Relaxed structures: Pm-3m VTc(100) on Cc Ga2Se3(010)

9 cells of VTc(100) on 2 of Ga2Se3(010), with [021] along [100]; the film is strained by +4.6% and −0.8% in the plane and −0.6% along its normal. The learned potential PET-MAD placed the film on the substrate, for up to three pairs of terminations. DFT then relaxed up to 6 Å on each side of the interface, with the rest of the substrate held and the rest of the film rigid, and the same atoms of each slab alone.

The interface (32 Ga, 48 Se, 36 Tc and 36 V atoms), relaxed in r2SCAN+rVV10:
152
Lattice="-2.1419 6.3271 0 -11.1735 -6.3271 0 0 0 48" pbc="T T F"
Se -8.973 -0.99 7.233
Se -2.316 -0.99 7.233
Se -11.057 -4.035 7.386
Se -6.541 2.292 7.386
Ga -7.025 0.073 7.841
Ga -0.367 0.073 7.841
Se -7.882 -4.092 9.218
Se -3.367 2.235 9.218
Ga -9.893 -0.25 9.302
Ga -3.235 -0.25 9.302
Ga -7.713 2.98 9.322
Ga -1.055 2.98 9.322
Se -12.258 -0.918 9.507
Se -5.601 -0.918 9.507
Ga -8.903 -3.163 11.245
Ga -4.388 3.164 11.245
Se -11.131 -4.215 11.335
Se -8.828 -0.834 11.317
Se -2.171 -0.834 11.317
Se -6.615 2.112 11.335
Se -7.808 -4.217 13.179
Ga -5.594 -3.162 13.243
Se -12.123 -0.83 13.199
Se -5.466 -0.83 13.199
Se -3.293 2.11 13.179
Ga -1.078 3.166 13.243
Se -8.963 -0.901 15.061
Se -2.306 -0.901 15.061
Ga -6.62 -0.192 15.136
Ga -2.104 6.135 15.136
Ga -8.878 -3.356 15.208
Ga -4.362 2.971 15.208
Se -11.221 -4.064 15.283
Se -6.705 2.263 15.283
Se -7.724 -3.994 17.145
Ga -9.993 0.002 17.101
Ga -3.336 0.002 17.101
Se -3.208 2.333 17.145
Se -12.208 -1.053 17.165
Se -5.551 -1.053 17.165
Se -11.052 -3.994 19.031
Se -8.879 -1.053 19.011
Se -2.222 -1.053 19.011
Se -6.537 2.333 19.031
Ga -6.665 0.002 19.075
Ga -0.007 0.002 19.075
Se -7.892 -4.064 20.893
Se -3.377 2.263 20.893
Ga -9.949 -0.192 21.04
Ga -3.291 -0.192 21.04
Ga -7.691 2.971 20.968
Ga -1.033 2.971 20.968
Se -12.292 -0.901 21.115
Se -5.635 -0.901 21.115
Ga -8.923 -3.162 22.933
Ga -4.407 3.166 22.933
Se -11.137 -4.217 22.997
Se -8.794 -0.83 22.977
Se -2.137 -0.83 22.977
Se -6.621 2.11 22.997
Se -12.168 -0.778 24.751
Se -3.268 2.048 24.784
Ga -1.139 3.239 24.796
Se -5.331 -0.885 24.893
Se -7.837 -4.081 24.984
Ga -7.654 3.122 24.99
Se -9.049 -0.537 26.745
Ga -6.652 -0.29 26.711
Se -11.328 -4.023 26.791
Ga -9.119 -2.964 26.766
Se -2.261 -0.954 26.833
Ga -13.23 -0.191 26.781
Ga -4.182 2.961 26.855
Se -6.537 2.179 27.029
Se -11.903 -0.931 28.68
Se -6.218 -1.367 28.947
Se -2.799 2.547 28.938
Se -9.087 -3.557 29.186
Ga -8.924 0.562 29.186
Ga -2.512 -1.296 29.274
Tc -6.961 -3.509 30.555
Tc -11.199 0.59 30.566
Tc -2.245 4.742 30.564
Tc -11.246 -3.563 30.667
Tc -9.052 -1.543 30.746
Tc -4.597 -1.484 30.733
Tc -6.816 0.501 30.674
Tc -2.358 0.754 30.736
Tc -4.503 2.796 30.746
V -11.362 -5.683 31.973
V -9.107 -3.617 32.049
V -11.237 -1.504 32.021
V -4.549 0.623 32.044
V -8.998 0.662 31.996
V -6.741 2.745 32.009
V -4.502 4.865 32.027
V -6.902 -1.459 32.054
V -2.316 2.783 32.079
Tc -11.237 0.634 33.545
Tc -11.293 -3.591 33.581
Tc -6.846 -3.592 33.553
Tc -9.05 -1.465 33.597
Tc -4.601 -1.472 33.59
Tc -6.789 0.641 33.581
Tc -2.352 0.637 33.602
Tc -4.551 2.745 33.595
Tc -2.304 4.856 33.562
V -11.309 -5.693 34.989
V -9.064 -3.589 34.998
V -11.257 -1.47 35.005
V -6.826 -1.472 35.004
V -9.017 0.647 34.988
V -4.581 0.638 35.007
V -6.776 2.744 34.991
V -2.326 2.749 35.016
V -4.526 4.855 35
Tc -11.288 -3.582 36.539
Tc -6.85 -3.582 36.539
Tc -9.043 -1.473 36.539
Tc -4.605 -1.473 36.539
Tc -11.237 0.636 36.539
Tc -6.798 0.636 36.539
Tc -2.36 0.636 36.539
Tc -4.553 2.745 36.539
Tc -2.308 4.854 36.539
V -11.315 -5.69 37.96
V -9.07 -3.581 37.96
V -11.263 -1.472 37.96
V -6.825 -1.472 37.96
V -9.018 0.637 37.96
V -4.58 0.637 37.96
V -6.773 2.746 37.96
V -2.335 2.746 37.96
V -4.528 4.855 37.96
Tc -11.291 -3.583 39.552
Tc -6.853 -3.583 39.552
Tc -9.046 -1.474 39.552
Tc -4.608 -1.474 39.552
Tc -11.24 0.635 39.552
Tc -6.801 0.635 39.552
Tc -2.363 0.635 39.552
Tc -4.556 2.745 39.552
Tc -2.311 4.854 39.552
V -11.305 -5.693 40.789
V -9.059 -3.584 40.789
V -11.253 -1.475 40.789
V -6.814 -1.475 40.789
V -9.008 0.634 40.789
V -4.57 0.634 40.789
V -6.763 2.744 40.789
V -2.325 2.744 40.789
V -4.518 4.853 40.789

The strained slab of Pm-3m VTc(100) alone (36 Tc and 36 V atoms), relaxed in r2SCAN+rVV10:
72
Lattice="-2.1419 6.3271 0 -11.1735 -6.3271 0 0 0 24" pbc="T T F"
Tc -11.172 -3.598 6.982
Tc -6.734 -3.598 6.982
Tc -8.93 -1.489 6.982
Tc -4.487 -1.488 6.982
Tc -11.125 0.62 6.982
Tc -6.687 0.619 6.983
Tc -2.242 0.622 6.982
Tc -4.444 2.731 6.983
Tc -2.196 4.838 6.982
V -11.322 -5.702 8.235
V -9.076 -3.593 8.233
V -11.271 -1.485 8.232
V -6.831 -1.483 8.232
V -9.026 0.624 8.233
V -4.586 0.625 8.232
V -6.781 2.734 8.234
V -2.343 2.733 8.231
V -4.535 4.843 8.234
Tc -11.274 -3.596 9.829
Tc -6.835 -3.595 9.828
Tc -9.029 -1.487 9.829
Tc -4.591 -1.486 9.828
Tc -11.222 0.623 9.829
Tc -6.784 0.622 9.829
Tc -2.346 0.623 9.829
Tc -4.539 2.732 9.829
Tc -2.293 4.841 9.829
V -11.301 -5.705 11.228
V -9.056 -3.596 11.228
V -11.249 -1.486 11.227
V -6.811 -1.487 11.228
V -9.004 0.622 11.228
V -4.566 0.622 11.228
V -6.759 2.732 11.228
V -2.321 2.731 11.228
V -4.514 4.841 11.228
Tc -11.277 -3.595 12.781
Tc -6.839 -3.595 12.781
Tc -9.032 -1.486 12.781
Tc -4.594 -1.486 12.781
Tc -11.226 0.623 12.781
Tc -6.787 0.623 12.781
Tc -2.349 0.623 12.781
Tc -4.542 2.732 12.781
Tc -2.297 4.841 12.781
V -11.304 -5.703 14.201
V -9.059 -3.594 14.201
V -11.252 -1.485 14.201
V -6.814 -1.485 14.201
V -9.007 0.624 14.201
V -4.569 0.624 14.201
V -6.762 2.733 14.201
V -2.324 2.733 14.201
V -4.517 4.842 14.201
Tc -11.28 -3.596 15.794
Tc -6.842 -3.596 15.794
Tc -9.035 -1.487 15.794
Tc -4.597 -1.487 15.794
Tc -11.229 0.622 15.794
Tc -6.79 0.622 15.794
Tc -2.352 0.622 15.794
Tc -4.545 2.732 15.794
Tc -2.3 4.84 15.794
V -11.293 -5.706 17.031
V -9.048 -3.596 17.031
V -11.242 -1.488 17.031
V -6.803 -1.487 17.031
V -8.997 0.622 17.031
V -4.558 0.621 17.031
V -6.752 2.731 17.031
V -2.313 2.731 17.031
V -4.507 4.84 17.031

The interface (32 Ga, 48 Se, 36 Tc and 36 V atoms), relaxed in r2SCAN+rVV10:
152
Lattice="-2.1419 6.3271 0 -11.1735 -6.3271 0 0 0 48" pbc="T T F"
Se -8.973 -0.99 7.145
Se -2.316 -0.99 7.145
Se -11.057 -4.035 7.297
Se -6.541 2.292 7.297
Ga -7.025 0.073 7.752
Ga -0.367 0.073 7.752
Se -7.882 -4.092 9.13
Se -3.367 2.235 9.13
Ga -9.893 -0.25 9.213
Ga -3.235 -0.25 9.213
Ga -7.713 2.98 9.233
Ga -1.055 2.98 9.233
Se -12.258 -0.918 9.418
Se -5.601 -0.918 9.418
Se -11.131 -4.215 11.246
Ga -8.903 -3.163 11.156
Se -8.828 -0.834 11.229
Se -2.171 -0.834 11.229
Se -6.615 2.112 11.246
Ga -4.388 3.164 11.156
Se -7.808 -4.217 13.09
Se -12.123 -0.83 13.11
Se -5.466 -0.83 13.11
Se -3.293 2.11 13.09
Ga -5.594 -3.162 13.154
Ga -1.078 3.166 13.154
Se -8.963 -0.901 14.972
Se -2.306 -0.901 14.972
Ga -6.62 -0.192 15.047
Ga -2.104 6.135 15.047
Ga -8.878 -3.356 15.119
Ga -4.362 2.971 15.119
Se -11.221 -4.064 15.194
Se -6.705 2.263 15.194
Ga -9.993 0.002 17.012
Ga -3.336 0.002 17.012
Se -7.724 -3.994 17.056
Se -12.208 -1.053 17.076
Se -5.551 -1.053 17.076
Se -3.208 2.333 17.056
Se -11.052 -3.994 18.943
Se -8.879 -1.053 18.923
Se -2.222 -1.053 18.923
Se -6.537 2.333 18.943
Ga -6.665 0.002 18.987
Ga -0.007 0.002 18.987
Se -7.892 -4.064 20.805
Se -3.377 2.263 20.805
Ga -7.691 2.971 20.88
Ga -1.033 2.971 20.88
Se -12.292 -0.901 21.027
Se -5.635 -0.901 21.027
Ga -9.949 -0.192 20.952
Ga -3.291 -0.192 20.952
Ga -8.923 -3.162 22.845
Ga -4.407 3.166 22.845
Se -11.137 -4.217 22.909
Se -8.794 -0.83 22.889
Se -2.137 -0.83 22.889
Se -6.621 2.11 22.909
Se -5.442 -0.861 24.598
Se -7.825 -4.249 24.767
Ga -12.226 -3.154 24.841
Ga -5.628 -3.173 24.797
Se -11.952 -0.839 24.841
Se -3.309 2.169 24.804
Se -2.321 -0.709 26.335
Ga -6.556 -0.251 26.552
Ga -4.475 3.207 26.718
Ga -2.079 6.083 26.697
Ga -8.85 -3.382 26.85
Se -8.855 -0.949 26.845
Se -6.764 2.225 26.841
Se -11.256 -4.081 26.9
Se -5.287 -0.901 28.564
Ga -2.936 -0.178 28.63
Se -8.375 -4.586 28.988
Se -12.823 -0.841 29.117
Se -4.035 3.106 29.206
Ga -8.508 -0.96 29.334
V -3.769 5.403 30.632
V -10.603 -5.17 30.674
V -10.803 -1.011 30.715
V -6.328 -0.888 30.727
V -3.922 1.116 30.687
V -8.558 1.277 30.713
V -6.148 3.41 30.67
V -1.863 3.412 30.662
V -8.537 -2.992 30.792
Tc -6.246 1.233 32.047
Tc -1.773 1.196 32.045
Tc -10.726 -3.015 32.069
Tc -6.291 -2.991 32.08
Tc -12.902 -0.921 32.126
Tc -8.493 -0.855 32.11
Tc -4.018 -0.934 32.073
Tc -10.684 1.173 32.12
Tc -3.981 3.296 32.08
V -10.753 -5.127 33.632
V -10.683 -0.915 33.647
V -6.255 -0.904 33.632
V -1.823 -0.904 33.612
V -8.435 1.208 33.636
V -4.02 1.198 33.618
V -6.214 3.31 33.62
V -1.757 3.283 33.621
V -8.498 -3.014 33.654
Tc -12.913 -0.91 35.05
Tc -4.033 -0.909 35.044
Tc -6.228 1.204 35.039
Tc -1.792 1.197 35.039
Tc -3.986 3.302 35.036
Tc -10.725 -3.022 35.051
Tc -6.276 -3.011 35.052
Tc -8.472 -0.903 35.058
Tc -10.668 1.202 35.056
V -10.744 -5.127 36.593
V -8.499 -3.018 36.593
V -10.692 -0.909 36.593
V -6.254 -0.909 36.593
V -1.815 -0.909 36.593
V -8.447 1.2 36.593
V -4.008 1.2 36.593
V -6.202 3.309 36.593
V -1.764 3.309 36.593
Tc -10.714 -3.015 38.023
Tc -6.276 -3.015 38.023
Tc -12.908 -0.906 38.023
Tc -8.47 -0.906 38.023
Tc -4.031 -0.906 38.023
Tc -10.663 1.203 38.023
Tc -6.224 1.203 38.023
Tc -1.786 1.203 38.023
Tc -3.979 3.312 38.023
V -10.742 -5.127 39.622
V -8.496 -3.018 39.622
V -10.69 -0.909 39.622
V -6.252 -0.909 39.622
V -1.813 -0.909 39.622
V -8.445 1.2 39.622
V -4.006 1.2 39.622
V -6.2 3.309 39.622
V -1.762 3.309 39.622
Tc -10.709 -3.015 40.877
Tc -6.27 -3.015 40.877
Tc -12.902 -0.906 40.877
Tc -8.463 -0.906 40.877
Tc -4.025 -0.906 40.877
Tc -10.657 1.203 40.877
Tc -6.219 1.203 40.877
Tc -1.78 1.203 40.877
Tc -3.973 3.312 40.877

The strained slab of Pm-3m VTc(100) alone (36 Tc and 36 V atoms), relaxed in r2SCAN+rVV10:
72
Lattice="-2.1419 6.3271 0 -11.1735 -6.3271 0 0 0 24" pbc="T T F"
V -10.756 -5.148 6.942
V -8.511 -3.041 6.942
V -10.686 -0.928 6.942
V -6.247 -0.928 6.942
V -1.807 -0.928 6.941
V -8.459 1.178 6.942
V -4.021 1.178 6.942
V -6.216 3.286 6.941
V -1.778 3.285 6.942
Tc -10.715 -3.039 8.207
Tc -6.277 -3.039 8.207
Tc -12.91 -0.93 8.207
Tc -8.472 -0.929 8.207
Tc -4.034 -0.93 8.207
Tc -10.663 1.179 8.207
Tc -6.225 1.18 8.207
Tc -1.786 1.179 8.207
Tc -3.98 3.289 8.207
V -10.741 -5.147 9.799
V -8.496 -3.038 9.799
V -10.69 -0.93 9.799
V -6.252 -0.93 9.799
V -1.813 -0.93 9.799
V -8.445 1.18 9.799
V -4.006 1.18 9.799
V -6.2 3.289 9.799
V -1.761 3.289 9.799
Tc -10.716 -3.038 11.201
Tc -6.278 -3.038 11.201
Tc -12.91 -0.929 11.201
Tc -8.472 -0.929 11.201
Tc -4.033 -0.929 11.201
Tc -10.665 1.18 11.201
Tc -6.227 1.18 11.201
Tc -1.788 1.18 11.201
Tc -3.981 3.289 11.201
V -10.744 -5.147 12.746
V -8.499 -3.038 12.746
V -10.692 -0.929 12.746
V -6.254 -0.929 12.746
V -1.815 -0.929 12.746
V -8.447 1.18 12.746
V -4.009 1.18 12.746
V -6.202 3.289 12.746
V -1.764 3.289 12.746
Tc -10.715 -3.036 14.175
Tc -6.276 -3.035 14.175
Tc -12.908 -0.926 14.175
Tc -8.47 -0.926 14.175
Tc -4.031 -0.927 14.175
Tc -10.663 1.183 14.175
Tc -6.225 1.183 14.175
Tc -1.786 1.182 14.175
Tc -3.979 3.292 14.175
V -10.742 -5.147 15.775
V -8.497 -3.038 15.775
V -10.69 -0.929 15.775
V -6.252 -0.929 15.775
V -1.813 -0.929 15.775
V -8.445 1.18 15.775
V -4.007 1.18 15.775
V -6.2 3.289 15.775
V -1.762 3.289 15.775
Tc -10.709 -3.036 17.03
Tc -6.27 -3.036 17.03
Tc -12.902 -0.927 17.03
Tc -8.464 -0.927 17.03
Tc -4.025 -0.927 17.03
Tc -10.657 1.182 17.03
Tc -6.219 1.182 17.03
Tc -1.78 1.182 17.03
Tc -3.974 3.292 17.03
